Relaxed structures: amorphous Hf30Zr30Ta28Si12 oxide

A learned potential made each cell by melting and quenching, and DFT then relaxed it at 0 K.

A cell of the glass, with its volume free (Hf10O68Si4Ta8Zr10), relaxed in r2SCAN+rVV10:
100
Lattice="11.0196 0 0 0 11.0196 0 0 0 11.0196" pbc="T T T"
O 2.845 1.199 0.043
Si 2.693 4.826 0.127
O 4.202 5.45 0.329
O 1.544 5.911 0.267
Zr 5.25 7.373 0.569
Si 0.076 6.48 0.665
O 9.164 9.127 0.729
Zr 8.279 5.103 0.847
O 10.813 0.688 0.994
O 8.084 0.899 1.047
O 3.706 8.646 0.994
O 5.263 1.596 1.059
O 2.789 3.625 1.225
O 6.548 8.822 1.192
Zr 1.441 1.86 1.338
O 10.192 5.356 1.349
Hf 4.987 3.604 1.354
Zr 6.472 10.974 1.403
Hf 0.012 9.703 1.52
O 0.388 7.763 1.568
O 1.867 10.423 1.942
O 6.676 4.504 2.062
Si 3.213 9.554 2.246
O 8.054 6.627 2.334
O 11.013 2.974 2.408
O 4.957 6.625 2.64
Hf 8.135 8.621 2.559
O 4.368 10.627 2.697
O 4.642 3.09 3.193
O 9.871 9.552 3.243
O 7.107 10.248 3.226
O 2.023 1.798 3.375
O 2.788 8.501 3.463
Zr 6.77 5.926 3.774
Zr 4.125 1.356 3.965
O 10.07 1.043 4.146
Ta 0.318 2.429 4.131
Ta 3.702 6.833 4.062
O 2.604 5.304 4.179
O 7.043 7.868 4.205
O 5.938 0.791 4.835
O 8.319 5.251 4.937
O 0.149 4.108 5.113
O 5.133 6.029 5.167
O 4.583 8.495 5.209
Zr 6.386 9.653 5.166
Ta 10.008 10.399 5.173
O 3.151 11.001 5.342
O 0.547 9.416 5.399
O 8.372 9.647 5.611
O 1.047 1.608 5.798
O 3.928 2.19 5.812
O 2.613 7.146 5.799
Hf 2.534 9.218 5.87
Zr 1.769 5.209 6.08
Ta 9.589 4.911 6.226
O 11.001 6.355 6.239
O 9.217 3.084 6.483
Hf 5.874 1.557 6.717
O 9.916 0.488 6.76
Ta 2.49 1.285 6.858
O 5.827 3.496 7.045
Hf 4.577 7.027 6.975
O 5.799 10.519 7.038
O 2.269 3.309 7.29
O 6.356 7.996 7.295
O 3.302 5.488 7.413
O 1.835 10.406 7.419
Si 9.178 1.747 7.457
O 3.707 8.74 7.647
O 7.624 1.46 7.676
O 8.809 5.877 7.748
O 0.198 4.69 7.976
O 4.31 1.602 8.232
Zr 4.39 3.948 8.25
O 9.983 8.579 8.157
O 5.615 5.684 8.274
Hf 10.865 6.823 8.336
O 1.6 1.413 8.657
Zr 7.191 6.77 8.736
O 1.591 7.584 8.662
O 10.031 2.312 8.754
Hf 5.579 9.526 8.765
Ta 0.905 3.128 8.937
Hf 2.061 9.448 9.125
O 7.582 8.781 9.41
O 9.129 0.109 9.627
O 3.795 10.374 9.553
O 2.479 4.142 9.676
O 5.124 7.792 9.679
Ta 9.393 9.346 9.807
Ta 4.476 1.189 10.208
O 4.933 3.13 10.171
O 10.236 6.85 10.288
O 6.011 10.971 10.27
O 0.408 9.585 10.361
O 7.078 6.258 10.718
Hf 9.469 1.728 10.844
O 0.404 2.873 10.767
O 8.439 3.41 10.919

A cell of the glass, with its volume free (Hf9O69Si4Ta10Zr9), relaxed in r2SCAN+rVV10:
101
Lattice="10.9539 0 0 0 10.9539 0 0 0 10.9539" pbc="T T T"
Si 3.647 3.748 0.101
O 9.49 1.205 0.36
O 6.804 6.546 0.353
O 6.794 9.441 0.467
O 2.861 5.064 0.65
O 2.423 9.88 0.723
O 1.318 1.29 0.785
Ta 7.997 7.95 0.822
Si 2.356 6.553 0.932
O 9.43 6.744 0.88
O 4.757 0.07 1.085
Ta 6.532 4.623 1.117
O 3.767 2.755 1.37
O 0.921 6.489 1.708
Hf 10.295 5.199 1.753
Hf 10.643 1.541 1.91
O 6.468 2.913 2.034
O 3.111 7.354 2.159
Ta 3.587 9.791 2.215
O 0.351 3.466 2.335
O 8.3 4.607 2.252
O 5.385 5.4 2.361
O 10.569 10.549 2.409
O 8.066 8.37 2.613
O 5.058 8.635 2.619
Zr 4.566 2.106 3.056
O 8.994 1.963 3.274
O 3.925 0.206 3.442
O 2.099 9.373 3.466
Ta 7.775 3.274 3.609
Hf 4.524 6.648 3.638
Hf 6.638 9.189 3.738
O 0.945 1.31 3.848
O 10.578 5.557 3.752
Zr 1.262 7.151 3.794
O 7.007 0.216 4.037
O 2.325 5.355 3.98
O 10.679 8.508 3.974
Ta 0.506 10.426 4.043
Hf 1.302 3.439 4.142
O 3.191 2.817 4.193
O 6.044 2.884 4.461
O 6.249 7.255 4.491
O 8.034 4.417 5.104
O 4.619 5.261 5.097
O 3.068 7.426 5.067
O 10.45 3.14 5.222
O 5.301 9.404 5.327
O 9.885 10.69 5.265
O 7.961 9.096 5.454
Ta 8.048 0.229 5.593
Hf 10.003 5.236 5.703
O 0.425 6.852 5.781
Hf 9.985 8.37 5.888
O 1.194 9.83 5.931
O 1.338 4.385 6.047
Ta 2.885 5.428 6.122
O 8.785 6.794 6.129
Hf 5.845 4.025 6.234
Zr 3.457 9.372 6.154
O 8.306 1.958 6.353
Hf 6.468 7.881 6.464
O 3.284 0.241 6.958
O 5.412 2.14 6.969
O 3.859 4.012 7.045
O 6.192 5.955 7.032
Zr 10.387 2.328 7.06
O 7.071 10.822 7.14
O 4.666 8.193 7.35
O 1.356 1.871 7.467
O 10.097 4.331 7.631
O 2.685 6.392 7.711
O 10.194 0.363 7.85
O 9.978 8.56 7.908
Zr 1.288 10.737 7.899
O 2.355 8.981 8.027
Zr 3.573 2.025 8.079
O 6.959 3.872 8.086
Zr 6.951 1.688 8.199
O 7.314 7.888 8.397
Si 8.899 7.836 8.844
O 9.093 2.343 8.94
Ta 3.473 7.685 8.947
Zr 6.595 5.756 9.021
O 8.92 6.205 9.119
O 5.2 1.245 9.319
Ta 9.323 4.215 9.442
O 4.828 6.442 9.41
O 2.617 0.522 9.454
O 7.402 0.241 9.68
O 3.096 3.196 9.668
Zr 9.436 0.056 9.781
O 4.559 9.224 9.759
O 0.481 10.398 9.946
O 9 8.788 10.208
Ta 5.609 10.569 10.422
O 7.739 4.338 10.476
O 2.376 7.371 10.502
Si 1.754 0.107 10.768
O 5.235 4.206 10.752
O 10.528 4.283 10.792

A cell of the glass, with its volume free (Hf10O68Si4Ta8Zr10), relaxed in r2SCAN+rVV10:
100
Lattice="10.7425 0 0 0 10.7425 0 0 0 10.7425" pbc="T T T"
O 5.992 6.024 0.05
O 0.87 6.555 0.133
Ta 0.093 10.143 0.147
O 9.017 10.471 0.148
O 2.133 9.197 0.154
O 6.518 1.117 0.342
Zr 1.754 2.232 0.315
O 3.088 4.745 0.334
O 5.7 3.565 0.588
O 9.027 7.126 0.584
O 3.747 7.593 0.927
O 0.444 3.632 1.08
O 7.225 9.022 1.103
Ta 4.693 5.261 1.183
O 0.521 0.912 1.261
Zr 9.919 5.249 1.427
O 10.737 8.797 1.513
O 7.928 4.164 1.694
Zr 1.785 7.704 1.698
Hf 5.446 8.495 1.792
O 2.436 2.189 2.241
Zr 7.029 2.113 2.252
Hf 8.784 8.334 2.26
O 5.461 6.638 2.468
O 0.606 6.239 2.623
O 9.086 1.727 2.728
O 5.175 1.841 2.793
O 4.73 4.376 2.884
Zr 0.359 2.55 2.985
O 8.809 6.502 2.964
O 2.951 6.292 3.054
O 2.048 9.074 3.244
O 4.795 9.667 3.285
O 9.997 4.205 3.392
O 6.949 8.399 3.454
O 7.138 0.376 3.582
Zr 3.719 2.689 3.747
Si 1.616 5.571 3.724
O 9.534 9.479 3.728
O 1.825 3.977 3.789
Zr 8.201 4.91 3.941
O 7.149 3.121 4.318
Hf 4.698 6.085 4.295
Zr 9.236 0.504 4.385
Ta 3.243 9.659 4.485
O 0.199 1.483 4.646
O 3.149 0.848 4.719
Ta 6.518 9.702 4.742
O 6.621 5.974 4.77
O 1.3 6.291 5.12
O 3.902 7.791 5.13
O 4 4.429 5.229
O 5.209 2.126 5.824
O 8.904 5.326 5.828
O 4.987 10.121 5.833
O 7.902 10.542 5.833
Si 6.64 2.872 5.853
O 7.05 8.312 6.231
O 2.527 9.564 6.292
O 0.535 3.968 6.501
O 7.9 2.216 6.628
Hf 0.006 5.985 6.57
O 6.342 4.253 6.684
Hf 7.246 6.316 6.728
Zr 3.837 0.833 6.846
O 10.379 10.035 6.751
O 5.053 6.347 7.006
Ta 4.318 4.431 7.149
O 1.726 0.862 7.196
O 3.064 2.843 7.15
O 9.265 7.364 7.216
Hf 3.313 7.68 7.217
Hf 8.562 9.301 7.317
O 1.312 7.797 7.397
Ta 1.006 2.634 7.636
O 2.776 5.545 7.556
Ta 1.105 9.775 7.876
Si 8.346 1.907 8.167
O 9.947 2.166 8.19
O 5.222 0.963 8.406
O 8.038 0.321 8.473
O 0.143 5.745 8.531
O 3.25 9.418 8.554
O 7.657 5.851 8.666
O 4.908 3.783 8.872
O 7.828 8.535 9.064
O 7.444 2.797 9.209
O 10.56 8.921 9.213
O 1.528 3.434 9.267
O 3.37 7.19 9.312
Hf 9.38 6.889 9.388
O 1.039 0.424 9.479
Zr 1.958 5.578 9.556
Ta 5.277 2.137 9.891
Si 3.527 8.665 10.129
Hf 7.134 10.067 10.155
Hf 7.331 4.595 10.278
O 9.284 4.906 10.271
O 3.624 1.699 10.505
O 5.038 9.322 10.527

A cell of the glass, with its volume free (Hf9O67Si3Ta10Zr9), relaxed in r2SCAN+rVV10:
98
Lattice="10.8724 0 0 0 10.8724 0 0 0 10.8724" pbc="T T T"
O 9.114 4.781 0.045
Ta 0.525 1.129 0.052
O 1.969 2.823 0.097
Zr 9.335 8.832 0.151
O 3.487 4.904 0.39
Si 1.012 6.563 0.821
Ta 5.881 1.096 0.984
O 10.624 7.538 1.013
Hf 3.846 8.7 1.032
Ta 3.58 3.234 1.09
O 4.915 10.401 1.145
Hf 7.625 5.713 1.208
O 0.678 5.021 1.327
Ta 9.949 3.626 1.432
O 2.298 7.214 1.558
O 9.636 1.678 1.74
O 1.285 0.782 1.783
O 5.407 2.772 1.894
O 8.216 3.911 2.206
O 9.446 9.632 2.244
O 7.074 0.611 2.515
O 6.2 5.379 2.615
O 8.497 6.89 2.608
O 2.665 9.61 2.666
O 2.841 3.213 2.833
O 4.411 7.825 2.893
Ta 9.001 0.458 3.039
O 10.64 3.56 3.191
O 0.485 6.682 3.49
Ta 1.471 10.85 3.489
Hf 2.267 7.776 3.6
Zr 9.742 7.923 3.647
Zr 1.318 4.708 3.679
O 3.017 5.794 3.703
Zr 6.837 3.517 3.772
Hf 5.002 6.223 3.932
O 10.551 0.658 4.198
O 5.546 1.734 4.236
O 0.711 9.156 4.153
O 2.784 0.872 4.436
O 8.108 10.014 4.414
O 8.232 1.802 4.463
O 4.92 4.164 4.464
Ta 3.799 2.598 4.731
Ta 6.563 0.191 4.829
O 2.065 3.348 5.17
O 7.572 4.648 5.156
O 5.145 10.002 5.372
O 6.023 6.934 5.473
O 0.746 5.36 5.633
O 2.56 7.439 5.589
O 9.135 7.48 5.586
Hf 9.286 1.382 6.338
Hf 7.583 6.263 6.411
O 7.09 0.839 6.5
O 4.278 2.461 6.481
Si 1.664 6.444 6.5
O 9.808 3.319 6.724
O 0.51 1.353 6.796
Zr 0.952 3.586 6.865
O 9.088 10.376 7.223
Hf 4.428 9.718 7.275
O 2.989 0.353 7.387
O 0.608 7.271 7.397
Hf 9.829 8.537 7.372
O 2.372 5.381 7.515
O 0.862 9.712 7.57
Si 1.396 0.347 7.711
O 6.264 9.121 7.852
O 7.838 4.74 8.002
O 8.281 7.447 8.025
O 3.33 8.352 8.08
O 5.975 6.367 8.217
O 2.217 2.839 8.28
O 8.787 1.754 8.354
Zr 4.152 2.029 8.462
O 6.187 2.664 8.534
O 5.181 0.261 8.576
Zr 7.283 0.319 8.615
O 0.244 4.42 8.698
Zr 9.311 3.665 8.878
O 4.185 4.185 8.906
Ta 6.049 4.524 8.922
Hf 1.617 8.355 9.078
O 1.355 0.67 9.32
Ta 6.64 7.908 9.295
O 10.384 8.483 9.372
Zr 2.233 4.579 9.497
O 7.73 9.557 9.816
O 1.483 6.499 10.097
O 7.147 1.154 10.547
O 10.322 2.66 10.538
O 5.181 7.998 10.504
O 2.395 9.229 10.647
O 4.384 1.888 10.697
O 6.398 4.761 10.683
O 7.824 7.298 10.794
O 10.133 10.704 10.779

A cell of the glass, with its volume free (Hf10O68Si4Ta8Zr10), relaxed in r2SCAN+rVV10:
100
Lattice="10.7997 0 0 0 10.7997 0 0 0 10.7997" pbc="T T T"
Ta 8.979 5.046 0.03
O 4.865 0.453 0.327
Ta 4.102 9.588 0.285
O 10.292 0.46 0.515
O 6.677 2.659 0.529
O 0.916 3.339 0.487
O 3.776 3.21 0.571
O 9.201 3.187 0.704
Hf 5.465 4.393 0.683
O 1.589 5.853 1.042
O 5.937 8.867 1.006
O 8.455 8.28 1.148
O 7.474 0.32 1.245
O 0.587 8.772 1.261
Si 0.235 10.362 1.644
O 9.395 5.822 1.652
Ta 2.234 7.539 1.794
Zr 2.398 2.317 1.899
O 3.272 9.205 1.914
O 1.495 0.511 2.033
Zr 8.055 2.074 2.137
O 5.919 5.652 2.103
Hf 7.353 9.359 2.39
Zr 9.943 7.549 2.555
O 3.585 6.717 2.751
O 9.933 10.036 2.838
O 1.611 3.683 3.195
O 3.632 2.122 3.344
O 6.858 2.918 3.34
O 1.127 7.603 3.424
O 9.694 2.095 3.544
Ta 5.285 6.497 3.665
O 6.042 8.381 3.709
O 8.565 7.966 3.888
O 7.655 10.732 3.956
O 10.329 5.832 4.097
O 4.664 4.634 4.326
Zr 10.795 3.688 4.387
O 6.925 5.732 4.42
Hf 9.614 0.335 4.68
Hf 3.241 3.291 4.904
O 0.775 10.782 4.892
Zr 6.445 3.787 5.158
O 8.576 4.006 5.235
O 3.891 10.785 5.166
Hf 8.647 6.176 5.335
Zr 1.098 6.751 5.416
O 4.426 7.008 5.37
Zr 7.053 9.352 5.491
O 1.348 2.726 5.613
O 2.229 5.135 5.583
O 5.017 2.355 5.684
Ta 2.275 10.222 5.78
O 2.137 8.41 5.946
O 9 9.747 6.058
O 10.107 7.365 6.218
O 7.188 7.544 6.245
O 10.593 4.546 6.298
O 9.461 1.427 6.466
O 6.987 0.254 6.834
Zr 5.086 0.696 6.826
O 5.839 5.308 6.816
O 5.29 9.201 6.752
Ta 5.265 7.258 6.989
O 7.116 3.296 7.194
Hf 9.167 3.291 7.197
O 3.233 3.189 7.355
Hf 1.498 4.251 7.404
O 8.618 5.717 7.397
O 2.581 0.163 7.524
O 1.021 6.326 7.718
Hf 9.031 10.575 7.954
O 3.749 6.825 8.14
Ta 10.053 6.931 8.166
O 0.092 3.076 8.373
Ta 6.847 4.871 8.446
O 9.924 8.76 8.385
O 0.184 0.298 8.715
O 6.459 6.816 8.658
O 5.081 1.343 8.754
Si 1.791 0.261 8.975
O 8.517 4.014 9.104
O 8.604 1.424 9.212
Hf 3.696 2.863 9.265
O 5.424 3.941 9.32
O 2.318 4.531 9.414
O 7.508 9.843 9.354
O 2.013 1.705 9.692
Si 3.96 7.08 9.72
O 4.948 8.451 9.668
O 8.859 6.859 9.773
O 10.721 5.371 9.912
O 2.577 10.077 9.952
Hf 10.452 2.024 10.097
Zr 6.704 0.996 10.199
Zr 7.149 8.07 10.226
O 7.11 5.377 10.621
O 4.511 5.917 10.632
Si 1.284 4.797 10.658
O 2.817 7.749 10.663

A cell of the glass, with its volume free (Hf9O69Si4Ta10Zr9), relaxed in r2SCAN+rVV10:
101
Lattice="11.0205 0 0 0 11.0205 0 0 0 11.0205" pbc="T T T"
O 10.627 5.159 0.117
O 9.579 2.507 0.179
Hf 3.904 4.933 0.228
O 10.655 0.431 0.282
O 8.551 7.081 0.271
Zr 5.021 7.847 0.278
O 5.9 5.724 0.5
Si 6.879 0.365 0.56
O 1.655 10.271 0.786
Ta 3.6 10.663 0.948
O 7.169 1.897 1
O 8.198 4.449 1.114
Ta 0.776 4.199 1.342
Ta 7.383 6.138 1.508
O 3.77 6.64 1.484
O 4.623 1.212 1.639
O 0.04 7.966 1.62
O 1.575 2.387 1.813
O 6.527 7.913 1.777
Ta 8.652 2.695 1.991
O 3.947 3.857 1.967
O 4.451 9.279 1.977
O 6.931 10.567 1.994
Zr 0.587 0.404 2.205
O 1.582 5.467 2.329
O 10.31 3.719 2.397
O 2.661 0.278 2.611
Ta 3.39 2.213 2.659
O 9.651 1.212 2.85
Ta 6.072 9.343 3.146
Si 0.093 8.197 3.225
Hf 3.08 6.763 3.321
O 7.13 5.996 3.41
O 10.768 9.821 3.411
O 7.455 2.877 3.476
O 1.619 7.989 3.739
O 10.101 7.069 3.873
O 4.889 7.723 4.189
O 0.896 1.093 4.251
O 7.504 8.679 4.255
O 3.51 2.183 4.513
O 3.096 5.368 4.668
O 5.588 10.275 4.724
O 9.044 4.525 4.768
Hf 10.11 0.355 4.869
Si 9.72 5.991 5.06
Ta 6.703 6.875 5.116
O 8.051 0.781 5.187
Ta 8.186 2.868 5.224
Hf 2.261 1.182 5.76
O 2.936 10.365 5.763
O 9.895 2.249 5.9
O 0.012 5.661 5.918
O 8.455 6.667 5.888
O 9.514 9.756 5.878
O 5.661 5.702 6.096
Hf 7.419 9.987 6.054
Zr 4.406 9.238 6.291
Hf 3.67 5.517 6.486
O 6.324 8.252 6.471
O 7.027 3.224 6.563
O 0.312 0.22 6.677
O 1.526 2.681 6.914
O 3.388 7.481 7.026
O 10.929 7.91 7.235
O 5.86 10.723 7.226
O 4.25 3.798 7.306
Ta 10.415 9.584 7.701
O 3.571 1.346 7.834
Hf 10.751 2.086 7.756
O 2.155 5.144 7.9
Zr 0.236 5.928 7.861
O 8.364 9.368 7.886
O 4.03 9.567 8.312
Zr 5.995 3.456 8.351
O 10.563 4.057 8.366
Zr 2.652 3.275 8.689
O 1.284 9.596 8.661
Ta 4.811 0.304 8.786
O 10.271 0.284 8.936
O 6.15 1.625 9.015
O 8.992 2.222 8.989
O 9.474 6.248 9.019
Hf 2.824 8.012 8.988
O 7.302 4.629 9.24
Hf 8.16 7.845 9.207
O 1.134 1.985 9.325
O 1.121 7.028 9.54
O 9.926 8.778 9.687
O 4.439 3.641 9.802
O 6.369 8.096 9.847
Zr 9.112 4.185 9.877
O 3.941 6.581 9.893
Zr 1.212 0.062 9.972
O 3.258 0.571 10.241
Si 9.419 1.071 10.249
O 8.155 0.083 10.597
O 3.445 8.993 10.699
O 2.076 4.184 10.76
O 5.545 10.761 10.801
Zr 10.637 7.246 10.882
